Relaxed crystal structures

ZrSe2I2 (C2/m), relaxed in r2SCAN+rVV10:
{"group": "C2/m", "cell": {"a": 7.294, "b": 12.768, "c": 7.494, "beta": 110.71}, "sites": [["Zr", "4g", 0, 0.1361, 0], ["Se", "4i", 0.1232, 0, 0.307], ["Se", "4i", 0.3096, 0, 0.1107], ["I", "8j", 0.237, 0.2043, 0.7556]]}

IrSeI (F-43m), relaxed in r2SCAN+rVV10:
{"group": "F-43m", "cell": {"a": 10.859}, "sites": [["Ir", "16e", 0.6183, 0.6183, 0.6183], ["Se", "16e", 0.3935, 0.3935, 0.3935], ["I", "16e", 0.8708, 0.8708, 0.8708]]}

IrSeI (C2/m), relaxed in r2SCAN+rVV10:
{"group": "C2/m", "cell": {"a": 12.595, "b": 3.752, "c": 6.681, "beta": 77.31}, "sites": [["Ir", "4i", 0.247, 0, 0.2351], ["Se", "4i", 0.3522, 0, 0.8809], ["I", "4i", 0.1266, 0, 0.6322]]}

Pt2SeI2 (I-4m2), relaxed in r2SCAN+rVV10:
{"group": "I-4m2", "cell": {"a": 3.78, "c": 19.523}, "sites": [["Pt", "4f", 0, 0.5, 0.0782], ["Se", "2a", 0, 0, 0], ["I", "4e", 0, 0, 0.1715]]}
